Relaxed structures from a DFT study of SiCl4 adsorbed on Si(100)-(2×1), with one NH2 and one H on each dimer, and every NH2 on the same side of the row

They can include metastable forms and reference structures, such as a clean host or a free molecule. Learned potentials proposed many of the starting structures, and made any amorphous part.

A slab (Cl4H28N4Si57), relaxed in r2SCAN+rVV10 with the first 32 atoms held:
93
Lattice="10.8715 0 0 0 10.8715 0 0 0 32" pbc="T T F"
H 0.806 0.806 5.006
H 6.239 0.804 5
H 1.912 1.912 5.006
H 7.35 1.914 5
H 3.524 3.524 5.006
H 8.957 3.522 5
H 4.63 4.63 5.006
H 10.068 4.632 5
H 0.804 6.239 5
H 6.242 6.242 5.006
H 7.348 7.348 5.006
H 1.914 7.35 5
H 3.522 8.957 5
H 8.959 8.959 5.006
H 4.632 10.068 5
H 10.066 10.066 5.006
Si 0 0 5.928
Si 5.436 0 5.928
Si 2.718 2.718 5.928
Si 8.154 2.718 5.928
Si 0 5.436 5.928
Si 5.436 5.436 5.928
Si 2.718 8.154 5.928
Si 8.154 8.154 5.928
Si 4.077 1.359 7.287
Si 9.513 1.359 7.287
Si 1.359 4.077 7.287
Si 6.795 4.077 7.287
Si 4.077 6.795 7.287
Si 9.513 6.795 7.287
Si 1.359 9.513 7.287
Si 6.795 9.513 7.287
Si 8.134 0.024 8.643
Si 5.46 2.703 8.645
Si 10.845 2.741 8.642
Si 8.167 5.416 8.646
Si 2.698 5.462 8.644
Si 0.032 8.133 8.644
Si 5.41 8.174 8.646
Si 2.74 10.84 8.641
Si 1.35 1.346 9.906
Si 4.089 4.096 9.926
Si 6.783 6.791 9.931
Si 9.523 9.518 9.915
Si 6.796 1.363 10.077
Si 9.506 4.079 10.079
Si 1.376 6.804 10.087
Si 4.066 9.498 10.087
Si 2.731 2.697 11.195
Si 8.168 8.149 11.215
Si 0.004 -0.001 11.251
Si 5.421 5.458 11.288
Si 8.154 2.718 11.485
Si 0.006 5.442 11.459
Si 2.728 8.143 11.527
Si 5.44 10.858 11.454
Si 9.598 1.305 12.738
Si 4.002 1.413 12.689
Si 1.442 3.987 12.662
Si 6.723 4.147 12.742
Si 9.451 6.87 12.711
Si 6.894 9.452 12.682
Si 4.183 6.763 12.839
Si 1.274 9.576 12.752
Si 2.22 0.507 13.932
Si 4.932 3.175 13.934
Si 3.229 4.887 13.907
Si 7.681 5.932 13.943
Si 10.322 8.675 13.946
Si 0.541 2.232 13.957
Si 6.054 7.704 14.017
Si 8.643 10.405 13.96
H 2.61 0.183 15.338
H 5.28 2.73 15.314
H 8.091 5.557 15.334
H 1.538 5.552 15.409
H 10.635 8.295 15.354
N 8.3 0.01 15.588
N 0.334 2.757 15.614
N 2.47 5.173 15.584
N 6.011 8.313 15.638
H 7.933 0.938 15.749
H 10.507 3.471 15.786
Cl 2.65 7.941 15.762
H 5.383 9.085 15.825
H 2.27 4.248 15.985
H 7.804 10.206 16.157
H 0.207 2.02 16.298
H 5.928 7.649 16.398
Cl 4.984 5.261 16.822
Si 3.191 6.342 17.021
Cl 1.705 5.575 18.255
Cl 4.017 7.644 18.493

A slab (Cl4H28N4Si57), relaxed in r2SCAN+rVV10 with the first 32 atoms held:
93
Lattice="10.8715 0 0 0 10.8715 0 0 0 32" pbc="T T F"
H 0.806 0.806 5.006
H 6.239 0.804 5
H 1.912 1.912 5.006
H 7.35 1.914 5
H 3.524 3.524 5.006
H 8.957 3.522 5
H 4.63 4.63 5.006
H 10.068 4.632 5
H 0.804 6.239 5
H 6.242 6.242 5.006
H 7.348 7.348 5.006
H 1.914 7.35 5
H 3.522 8.957 5
H 8.959 8.959 5.006
H 4.632 10.068 5
H 10.066 10.066 5.006
Si 0 0 5.928
Si 5.436 0 5.928
Si 2.718 2.718 5.928
Si 8.154 2.718 5.928
Si 0 5.436 5.928
Si 5.436 5.436 5.928
Si 2.718 8.154 5.928
Si 8.154 8.154 5.928
Si 4.077 1.359 7.287
Si 9.513 1.359 7.287
Si 1.359 4.077 7.287
Si 6.795 4.077 7.287
Si 4.077 6.795 7.287
Si 9.513 6.795 7.287
Si 1.359 9.513 7.287
Si 6.795 9.513 7.287
Si 8.13 0.023 8.644
Si 5.456 2.695 8.644
Si 10.85 2.742 8.644
Si 8.179 5.415 8.643
Si 2.695 5.458 8.645
Si 0.022 8.129 8.643
Si 5.413 8.178 8.643
Si 2.742 10.851 8.644
Si 1.363 1.363 9.92
Si 4.074 4.074 9.922
Si 6.798 6.798 9.918
Si 9.51 9.509 9.917
Si 6.791 1.359 10.082
Si 9.515 4.079 10.082
Si 1.357 6.792 10.083
Si 4.078 9.514 10.082
Si 5.444 5.431 11.228
Si 8.155 8.154 11.244
Si 0.007 10.864 11.225
Si 2.717 2.719 11.251
Si 8.159 2.713 11.474
Si 0.007 5.428 11.49
Si 2.724 8.147 11.475
Si 5.441 10.866 11.486
Si 9.607 1.29 12.707
Si 4.004 1.424 12.732
Si 6.729 4.148 12.719
Si 4.173 6.729 12.712
Si 9.44 6.863 12.729
Si 6.886 9.451 12.741
Si 1.292 9.581 12.716
Si 1.45 4.015 12.753
Si 2.203 0.501 13.942
Si 4.933 3.225 13.931
Si 7.64 5.943 13.942
Si 10.368 8.66 13.934
Si 0.503 2.229 13.971
Si 3.256 4.964 13.976
Si 5.948 7.671 13.97
Si 8.689 10.395 13.966
H 2.581 0.091 15.331
H 5.337 2.846 15.321
H 8.018 5.559 15.34
H 10.75 8.288 15.335
N 8.427 0.04 15.613
N 0.115 2.696 15.606
N 3.001 5.504 15.613
N 5.604 8.155 15.61
H 7.848 0.863 15.731
H 10.559 3.605 15.723
H 2.465 6.354 15.729
H 5.092 9.022 15.712
H 10.462 2.011 16.14
H 5.164 7.448 16.188
H 2.684 4.815 16.283
H 8.102 10.198 16.254
Cl 5.439 0.418 17.473
Cl 2.794 2.396 17.479
Cl 5.785 3.617 18.249
Si 4.563 2.011 18.378
Cl 4.249 1.562 20.325

A slab (Cl4H28N4Si57), relaxed in r2SCAN+rVV10 with the first 32 atoms held:
93
Lattice="10.8715 0 0 0 10.8715 0 0 0 32" pbc="T T F"
H 0.806 0.806 5.006
H 6.239 0.804 5
H 1.912 1.912 5.006
H 7.35 1.914 5
H 3.524 3.524 5.006
H 8.957 3.522 5
H 4.63 4.63 5.006
H 10.068 4.632 5
H 0.804 6.239 5
H 6.242 6.242 5.006
H 7.348 7.348 5.006
H 1.914 7.35 5
H 3.522 8.957 5
H 8.959 8.959 5.006
H 4.632 10.068 5
H 10.066 10.066 5.006
Si 0 0 5.928
Si 5.436 0 5.928
Si 2.718 2.718 5.928
Si 8.154 2.718 5.928
Si 0 5.436 5.928
Si 5.436 5.436 5.928
Si 2.718 8.154 5.928
Si 8.154 8.154 5.928
Si 4.077 1.359 7.287
Si 9.513 1.359 7.287
Si 1.359 4.077 7.287
Si 6.795 4.077 7.287
Si 4.077 6.795 7.287
Si 9.513 6.795 7.287
Si 1.359 9.513 7.287
Si 6.795 9.513 7.287
Si 8.129 0.024 8.646
Si 5.458 2.693 8.643
Si 10.85 2.743 8.643
Si 8.177 5.418 8.644
Si 2.694 5.459 8.645
Si 0.019 8.132 8.645
Si 5.413 8.178 8.643
Si 2.743 10.851 8.643
Si 1.363 1.363 9.917
Si 4.076 4.074 9.919
Si 6.8 6.805 9.922
Si 9.507 9.51 9.924
Si 6.79 1.356 10.085
Si 9.514 4.081 10.079
Si 1.356 6.797 10.082
Si 4.082 9.518 10.082
Si 2.723 2.714 11.246
Si 5.448 5.43 11.225
Si 0.009 10.867 11.225
Si 8.147 8.163 11.26
Si 8.16 2.715 11.471
Si 0 5.434 11.485
Si 2.723 8.157 11.472
Si 5.445 10.861 11.495
Si 9.605 1.292 12.703
Si 4.008 1.425 12.734
Si 1.441 4.01 12.732
Si 6.726 4.142 12.717
Si 4.157 6.718 12.699
Si 9.441 6.868 12.735
Si 1.292 9.587 12.721
Si 6.873 9.447 12.774
Si 2.202 0.51 13.945
Si 4.919 3.24 13.921
Si 7.643 5.938 13.94
Si 10.377 8.66 13.941
Si 0.502 2.236 13.968
Si 3.209 4.971 13.961
Si 5.918 7.629 13.971
Si 8.702 10.394 13.968
H 2.571 0.102 15.337
H 5.326 2.867 15.311
H 8.01 5.56 15.345
H 10.748 8.299 15.346
N 2.715 5.556 15.514
N 8.498 0.061 15.62
N 0.129 2.744 15.597
N 5.364 7.864 15.616
H 10.52 3.633 15.673
H 4.613 8.53 15.747
H 7.846 0.82 15.772
H 3.403 6.097 16.024
H 2.238 4.912 16.13
H 10.502 2.057 16.152
H 6.064 8.011 16.331
H 8.346 10.226 16.327
Cl 5.376 0.326 17.23
Cl 2.851 2.434 17.492
Cl 5.932 3.438 18.214
Si 4.626 1.895 18.282
Cl 4.378 1.329 20.21

A slab (Cl4H28N4Si57), relaxed in r2SCAN+rVV10 with the first 32 atoms held:
93
Lattice="10.8715 0 0 0 10.8715 0 0 0 32" pbc="T T F"
H 0.806 0.806 5.006
H 6.239 0.804 5
H 1.912 1.912 5.006
H 7.35 1.914 5
H 3.524 3.524 5.006
H 8.957 3.522 5
H 4.63 4.63 5.006
H 10.068 4.632 5
H 0.804 6.239 5
H 6.242 6.242 5.006
H 7.348 7.348 5.006
H 1.914 7.35 5
H 3.522 8.957 5
H 8.959 8.959 5.006
H 4.632 10.068 5
H 10.066 10.066 5.006
Si 0 0 5.928
Si 5.436 0 5.928
Si 2.718 2.718 5.928
Si 8.154 2.718 5.928
Si 0 5.436 5.928
Si 5.436 5.436 5.928
Si 2.718 8.154 5.928
Si 8.154 8.154 5.928
Si 4.077 1.359 7.287
Si 9.513 1.359 7.287
Si 1.359 4.077 7.287
Si 6.795 4.077 7.287
Si 4.077 6.795 7.287
Si 9.513 6.795 7.287
Si 1.359 9.513 7.287
Si 6.795 9.513 7.287
Si 8.132 0.024 8.645
Si 5.465 2.702 8.643
Si 10.846 2.741 8.642
Si 8.162 5.416 8.648
Si 2.696 5.462 8.645
Si 0.029 8.136 8.642
Si 5.411 8.176 8.647
Si 2.742 10.834 8.64
Si 1.352 1.338 9.901
Si 4.094 4.094 9.919
Si 6.779 6.795 9.937
Si 9.522 9.518 9.917
Si 6.794 1.362 10.082
Si 9.501 4.076 10.075
Si 1.371 6.809 10.083
Si 4.071 9.501 10.093
Si 2.755 2.674 11.177
Si 8.175 8.143 11.22
Si 10.87 0.004 11.254
Si 5.407 5.463 11.291
Si 10.869 5.446 11.447
Si 8.149 2.72 11.49
Si 2.722 8.148 11.525
Si 5.442 10.86 11.471
Si 1.438 3.96 12.594
Si 4.008 1.417 12.718
Si 6.714 4.159 12.735
Si 9.452 6.864 12.725
Si 6.901 9.441 12.685
Si 1.278 9.593 12.749
Si 9.583 1.294 12.751
Si 4.154 6.758 12.851
Si 0.527 2.248 13.935
Si 3.188 4.853 13.882
Si 2.213 0.517 13.958
Si 4.946 3.187 13.957
Si 7.664 5.939 13.952
Si 6.025 7.71 14.016
Si 10.353 8.662 13.955
Si 8.649 10.383 13.984
H 5.368 2.781 15.321
H 8.074 5.551 15.338
H 10.732 8.269 15.347
H 2.585 0.16 15.359
H 1.732 5.998 15.372
N 0.253 2.926 15.536
N 2.262 5.132 15.502
H 1.571 4.343 15.575
N 5.93 8.365 15.615
N 8.292 10.853 15.606
H 10.198 3.293 15.717
H 5.405 9.228 15.695
H 7.909 0.9 15.777
H 7.828 10.166 16.187
H 0.544 2.364 16.327
H 5.6 7.737 16.34
Cl 2.968 7.492 16.803
Si 3.143 5.29 17.121
Cl 5.223 5.384 17.099
Cl 3.192 3.085 17.169
Cl 2.049 5.39 18.857
